Relaxed structures: Pnma SrRuO3(010) on C2/c Ba2ZnO3(001)

2 cells of SrRuO3(010) on 2 of Ba2ZnO3(001), with [001] along [100]; the film is strained by +4.2% and +2.4% in the plane and −3.6% along its normal. The learned potential PET-MAD placed the film on the substrate, for up to three pairs of terminations. DFT then relaxed up to 6 Å on each side of the interface, with the rest of the substrate held and the rest of the film rigid, and the same atoms of each slab alone.

The interface (24 Ba, 72 O, 12 Ru, 12 Sr and 12 Zn atoms), relaxed in r2SCAN+rVV10:
132
Lattice="5.8028 0 0 0 11.3282 0 0 0 43.2" pbc="T T F"
O 0.705 4.355 7.182
O 3.606 10.02 7.182
Ba 3.178 4.28 7.497
Ba 0.277 9.944 7.497
O 2.915 1.947 8.345
O 0.014 7.611 8.345
Zn 3.253 0.021 8.514
Zn 0.351 5.685 8.514
Ba 0.329 2.322 8.556
Ba 3.23 7.986 8.556
O 2.006 5.615 9.64
O 4.907 11.279 9.64
O 4.865 4.572 9.674
O 1.963 10.236 9.674
Zn 3.605 5.649 10.759
Zn 0.703 11.313 10.759
Ba 3.586 2.306 10.944
Ba 0.684 7.97 10.944
O 0.956 1.919 11.157
O 3.857 7.583 11.157
Ba 0.692 4.479 11.866
Ba 3.593 10.143 11.866
O 3.439 4.546 12.401
O 0.537 10.21 12.401
O 3.748 1.118 13.263
O 0.846 6.782 13.263
Ba 0.7 1.177 13.775
Ba 3.602 6.841 13.775
O 0.402 3.725 14.498
O 3.303 9.389 14.498
Ba 3.605 3.339 14.746
Ba 0.704 9.003 14.746
Zn 0.693 5.641 14.878
Zn 3.594 11.305 14.878
O 2.332 1.077 15.965
O 2.332 5.631 15.965
O 5.234 6.741 15.965
O 5.234 11.295 15.965
Zn 3.972 5.641 17.052
Zn 1.07 11.305 17.052
Ba 1.06 3.339 17.185
Ba 3.961 9.003 17.185
O 4.263 3.725 17.433
O 1.361 9.389 17.433
Ba 3.964 1.177 18.155
Ba 1.063 6.841 18.155
O 0.917 1.118 18.668
O 3.818 6.782 18.668
O 1.226 4.546 19.53
O 4.127 10.21 19.53
Ba 4.063 4.359 19.976
Ba 1.083 10.261 19.978
Ba 3.937 8.07 20.945
O 3.73 1.752 21.01
O 0.79 7.631 20.964
Zn 1.149 5.729 21.126
Ba 1.154 2.383 21.285
Zn 3.995 11.181 21.478
O 2.914 5.7 21.864
O 0.02 4.521 22.213
O 2.595 9.963 22.187
O 5.512 10.221 22.308
Zn 1.062 8.811 22.581
Zn 4.366 5.357 22.938
O 1.447 2.769 24.528
O 1.327 8.416 24.458
Ba 4.042 8.765 24.54
Ba 1.21 11.291 24.515
Ba 4.151 2.716 24.632
Ba 1.327 5.643 24.588
O 3.952 5.965 24.594
O 3.939 0.157 24.654
O 5.506 4.213 26.288
O 5.498 9.866 26.346
O 5.714 1.367 26.393
O 5.715 7.026 26.421
Ru 4.138 0.073 26.541
Ru 1.253 2.884 26.485
Ru 1.211 8.521 26.523
Ru 4.179 5.767 26.559
O 2.627 4.413 26.657
O 2.58 10.066 26.654
O 2.819 1.601 26.788
O 2.792 7.246 26.76
Sr 1.256 0.152 28.447
O 0.937 2.915 28.427
O 0.918 8.568 28.448
Sr 4.163 2.989 28.477
O 4.506 5.642 28.469
Sr 1.272 5.802 28.475
Sr 4.146 8.658 28.468
O 4.478 11.325 28.464
O 2.807 1.58 30.143
O 2.607 4.41 30.149
O 2.81 7.243 30.133
O 2.598 10.079 30.146
Ru 4.153 0.059 30.38
Ru 1.256 2.893 30.365
Ru 4.16 5.72 30.38
Ru 1.254 8.56 30.37
O 5.71 1.374 30.594
O 5.505 4.202 30.628
O 5.716 7.034 30.608
O 5.497 9.867 30.623
O 3.832 0.101 32.311
Sr 4.171 2.786 32.311
O 1.571 2.933 32.311
Sr 1.232 5.618 32.311
O 3.832 5.765 32.311
Sr 4.171 8.45 32.311
O 1.571 8.597 32.311
Sr 1.232 11.282 32.311
O 5.771 1.331 33.984
O 5.434 4.163 33.984
O 5.771 6.995 33.984
O 5.434 9.827 33.984
Ru 4.152 0.08 34.201
Ru 1.251 2.912 34.201
Ru 4.152 5.744 34.201
Ru 1.251 8.576 34.201
O 2.87 1.662 34.418
O 2.533 4.494 34.418
O 2.87 7.326 34.418
O 2.533 10.158 34.418
O 4.473 0.059 36.092
Sr 1.27 0.207 36.092
O 0.93 2.891 36.092
Sr 4.133 3.039 36.092
O 4.473 5.724 36.092
Sr 1.27 5.871 36.092
O 0.93 8.556 36.092
Sr 4.133 8.703 36.092

The strained slab of Pnma SrRuO3(010) alone (36 O, 12 Ru and 12 Sr atoms), relaxed in r2SCAN+rVV10:
60
Lattice="5.8028 0 0 0 11.3282 0 0 0 23.04" pbc="T T F"
O 5.617 1.429 6.658
O 5.576 4.262 6.657
O 5.617 7.094 6.658
O 5.576 9.926 6.657
Ru 4.198 0.165 6.906
Ru 1.19 2.994 6.906
Ru 4.199 5.829 6.906
Ru 1.19 8.659 6.906
O 2.77 1.526 7.077
O 2.617 4.359 7.078
O 2.77 7.191 7.077
O 2.617 10.023 7.078
Sr 1.265 0.17 8.647
Sr 4.123 3.002 8.647
Sr 1.265 5.834 8.647
Sr 4.123 8.667 8.647
O 0.808 2.752 8.761
O 4.579 5.583 8.761
O 0.808 8.416 8.761
O 4.579 11.247 8.761
O 2.814 1.594 10.406
O 2.574 4.426 10.407
O 2.814 7.258 10.406
O 2.574 10.09 10.407
Ru 4.135 0.074 10.658
Ru 1.254 2.905 10.658
Ru 4.135 5.738 10.658
Ru 1.254 8.57 10.658
O 5.694 1.367 10.92
O 5.497 4.199 10.921
O 5.694 7.031 10.92
O 5.497 9.864 10.921
O 3.824 0.091 12.574
Sr 4.164 2.776 12.574
O 1.564 2.923 12.574
Sr 1.224 5.608 12.574
O 3.824 5.755 12.574
Sr 4.164 8.44 12.574
O 1.564 8.587 12.574
Sr 1.224 11.272 12.574
O 5.764 1.321 14.247
O 5.427 4.153 14.247
O 5.764 6.985 14.247
O 5.427 9.817 14.247
Ru 4.145 0.07 14.464
Ru 1.243 2.902 14.464
Ru 4.145 5.734 14.464
Ru 1.243 8.566 14.464
O 2.863 1.652 14.682
O 2.525 4.484 14.682
O 2.863 7.316 14.682
O 2.525 10.148 14.682
O 4.465 0.05 16.355
Sr 1.262 0.197 16.355
O 0.923 2.881 16.355
Sr 4.126 3.029 16.355
O 4.465 5.714 16.355
Sr 1.262 5.861 16.355
O 0.923 8.546 16.355
Sr 4.126 8.693 16.355
